Relaxed surfaces of Pb2BiVO6 (P21/c)

Miller indices refer to the conventional cell with roughly a = 7.9 Å, b = 5.8 Å, c = 30.4 Å, beta = 100.3°. A slab's termination, or an adsorbate's site, needn't be the most stable one. Unless it was free, the lattice is the bulk crystal's, which may come from another functional.

A (001) slab (8 Bi, 48 O, 16 Pb and 8 V atoms), relaxed in r2SCAN+rVV10:
80
Lattice="5.7232 0 0 0 7.7361 0 0 0 42.3397" pbc="T T F"
Pb 4.566 3.624 7.323
O 4.456 1.054 7.614
O 5.017 5.944 7.715
V 4.581 7.383 8.53
Pb 1.658 1.531 8.846
O 3.055 3.708 8.942
O 0.135 3.36 9.161
O 3.127 7.167 9.448
Bi 1.37 5.3 9.591
O 0.088 7.623 9.734
Bi 4.228 3.407 10.8
O 2.159 1.792 11.065
O 2.681 4.993 11.327
O 5.564 5.128 11.25
Pb 4.143 6.966 11.758
O 5.431 1.669 12.411
V 1.342 1.267 12.505
O 1.464 7.305 12.712
Pb 1.377 5.065 13.233
O 1.995 2.093 13.867
O 3.693 5.631 14.009
Pb 4.338 2.67 14.632
O 4.217 0.433 15.16
V 4.34 6.469 15.371
O 0.252 6.065 15.486
Pb 1.576 0.777 16.128
O 3.026 2.742 16.538
O 0.139 2.602 16.599
O 3.51 5.965 16.798
Bi 1.454 4.34 17.055
O 5.663 0.128 18.266
Bi 4.31 2.471 18.271
O 2.593 0.657 18.45
O 5.594 4.368 18.698
O 2.648 4.006 18.903
Pb 4.055 6.125 19.078
V 1.197 0.358 19.412
O 1.441 6.672 20.296
O 0.783 1.703 20.412
Pb 1.204 4.079 20.595
Pb 4.065 1.007 21.745
O 3.645 3.383 21.928
O 4.303 6.15 22.044
V 4.059 4.727 22.928
Pb 1.193 6.697 23.262
O 5.509 1.079 23.436
O 2.732 0.718 23.642
O 5.454 4.429 23.889
Bi 1.448 2.615 24.069
O 2.801 4.957 24.074
Bi 4.315 0.746 25.285
O 0.648 6.857 25.542
O 3.001 2.484 25.74
O 0.165 2.344 25.802
Pb 4.438 4.309 26.212
O 3.114 6.757 26.854
V 1.479 6.353 26.969
O 1.356 4.653 27.18
Pb 1.476 2.416 27.708
O 0.831 7.191 28.331
O 4.857 2.993 28.473
Pb 4.239 0.021 29.106
O 4.326 5.517 29.627
V 4.203 3.819 29.835
O 2.569 3.417 29.929
Pb 1.281 5.856 30.582
O 5.543 0.093 31.012
O 2.702 7.694 31.089
O 5.021 3.293 31.275
Bi 1.367 1.678 31.54
O 2.949 5.199 32.606
Bi 4.232 7.522 32.749
O 0.266 5.655 32.892
O 2.996 1.726 33.179
O 0.194 1.377 33.398
Pb 4.519 3.555 33.494
V 1.72 5.439 33.81
O 2.155 6.878 34.625
O 1.594 4.032 34.726
Pb 1.704 1.462 35.016

A (001) slab (16 Bi, 96 O, 32 Pb and 16 V atoms), relaxed in r2SCAN+rVV10 with the first 86 atoms held:
160
Lattice="5.7232 0 0 0 7.7361 0 0 0 71.2625" pbc="T T F"
O 1.456 6.68 20.303
O 0.796 1.711 20.413
Pb 1.219 4.084 20.598
Pb 4.081 1.002 21.741
O 3.658 3.375 21.926
O 4.318 6.141 22.036
V 4.075 4.721 22.923
Pb 1.208 6.69 23.266
O 5.525 1.073 23.434
O 2.748 0.712 23.637
O 5.472 4.423 23.882
Bi 1.462 2.609 24.067
O 2.82 4.952 24.072
Bi 4.329 0.739 25.281
O 0.669 6.858 25.553
O 3.013 2.473 25.742
O 0.177 2.337 25.799
Pb 4.442 4.302 26.21
O 3.135 6.753 26.859
V 1.501 6.34 26.974
O 1.394 4.638 27.165
Pb 1.482 2.412 27.707
O 0.856 7.155 28.351
O 4.867 3.016 28.45
Pb 4.242 0.023 29.094
O 4.329 5.534 29.636
V 4.222 3.831 29.827
O 2.589 3.418 29.942
Pb 1.281 5.87 30.591
O 5.546 0.099 31.002
O 2.71 7.699 31.059
O 5.054 3.314 31.249
Bi 1.394 1.697 31.52
O 2.903 5.219 32.729
Bi 4.262 7.563 32.734
O 0.251 5.748 32.919
O 2.976 1.723 33.164
O 0.198 1.362 33.367
Pb 4.515 3.481 33.536
V 1.648 5.451 33.878
O 1.405 4.03 34.765
O 2.065 6.797 34.875
Pb 1.642 1.433 35.06
Pb 4.504 6.088 36.203
O 4.927 0.724 36.388
O 4.267 3.491 36.498
V 4.51 2.07 37.384
Pb 1.653 4.04 37.727
O 3.059 6.159 37.896
O 0.114 5.798 38.099
O 3.113 1.773 38.343
O 0.042 2.302 38.534
Bi 1.4 7.694 38.529
Bi 4.256 5.825 39.743
O 2.192 4.208 40.014
O 5.572 7.559 40.203
O 2.685 7.422 40.261
Pb 4.143 1.651 40.671
O 5.45 4.103 41.32
V 1.36 3.69 41.435
O 1.468 1.987 41.626
Pb 1.38 7.498 42.168
O 2.005 4.505 42.812
O 3.718 0.366 42.912
Pb 4.343 5.109 43.556
O 4.255 2.884 44.097
V 4.363 1.181 44.289
O 0.273 0.768 44.404
Pb 1.58 3.22 45.053
O 0.151 5.048 45.521
O 3.039 5.185 45.463
O 3.531 0.664 45.71
Bi 1.467 6.783 45.981
O 5.682 2.569 47.19
Bi 4.323 4.913 47.195
O 2.61 3.098 47.381
O 5.609 6.809 47.625
O 2.664 6.448 47.828
Pb 4.07 0.831 47.997
V 1.213 2.801 48.34
O 1.456 1.38 49.226
O 0.796 4.147 49.336
Pb 1.219 6.519 49.521
Pb 4.081 3.438 50.664
O 3.658 5.81 50.849
O 4.318 0.841 50.959
Pb 4.571 3.625 7.324
O 4.457 1.055 7.615
O 5.022 5.946 7.716
V 4.585 7.384 8.531
Pb 1.662 1.533 8.848
O 3.06 3.711 8.943
O 0.138 3.362 9.163
O 3.131 7.167 9.45
Bi 1.375 5.302 9.593
O 0.09 7.625 9.736
Bi 4.234 3.41 10.802
O 2.165 1.794 11.066
O 2.687 4.997 11.328
O 5.569 5.131 11.253
Pb 4.149 6.969 11.759
O 5.437 1.673 12.412
V 1.348 1.269 12.506
O 1.467 7.307 12.714
Pb 1.384 5.067 13.235
O 2.003 2.093 13.869
O 3.7 5.636 14.01
Pb 4.346 2.674 14.633
O 4.228 0.437 15.161
V 4.349 6.473 15.371
O 0.261 6.067 15.486
Pb 1.586 0.78 16.131
O 3.037 2.746 16.541
O 0.15 2.607 16.601
O 3.519 5.969 16.799
Bi 1.464 4.345 17.056
O 5.679 0.132 18.269
Bi 4.323 2.478 18.274
O 2.607 0.661 18.454
O 5.607 4.374 18.7
O 2.66 4.013 18.905
Pb 4.068 6.131 19.078
V 1.212 0.364 19.416
V 4.073 7.157 51.847
Pb 1.206 1.39 52.184
O 5.522 3.508 52.358
O 2.745 3.148 52.562
O 5.469 6.861 52.809
Bi 1.461 5.043 52.989
O 2.817 7.389 52.993
Bi 4.326 3.176 54.206
O 0.658 1.552 54.464
O 0.175 4.776 54.722
O 3.011 4.914 54.661
Pb 4.448 6.741 55.131
O 3.123 1.454 55.777
V 1.488 1.048 55.892
O 1.366 7.084 56.102
Pb 1.484 4.847 56.629
O 0.838 1.886 57.252
O 4.864 5.428 57.394
Pb 4.245 2.454 58.028
O 4.329 0.215 58.549
V 4.209 6.253 58.756
O 2.576 5.848 58.85
Pb 1.287 0.552 59.503
O 5.549 2.524 59.934
O 2.707 2.39 60.009
O 5.026 5.727 60.196
Bi 1.372 4.111 60.46
O 2.952 7.632 61.527
Bi 4.237 2.219 61.669
O 0.269 0.354 61.813
O 3 4.16 62.1
O 0.199 3.81 62.32
Pb 4.524 5.988 62.415
V 1.723 0.137 62.731
O 2.161 1.575 63.546
O 1.596 6.466 63.647
Pb 1.709 3.896 63.938
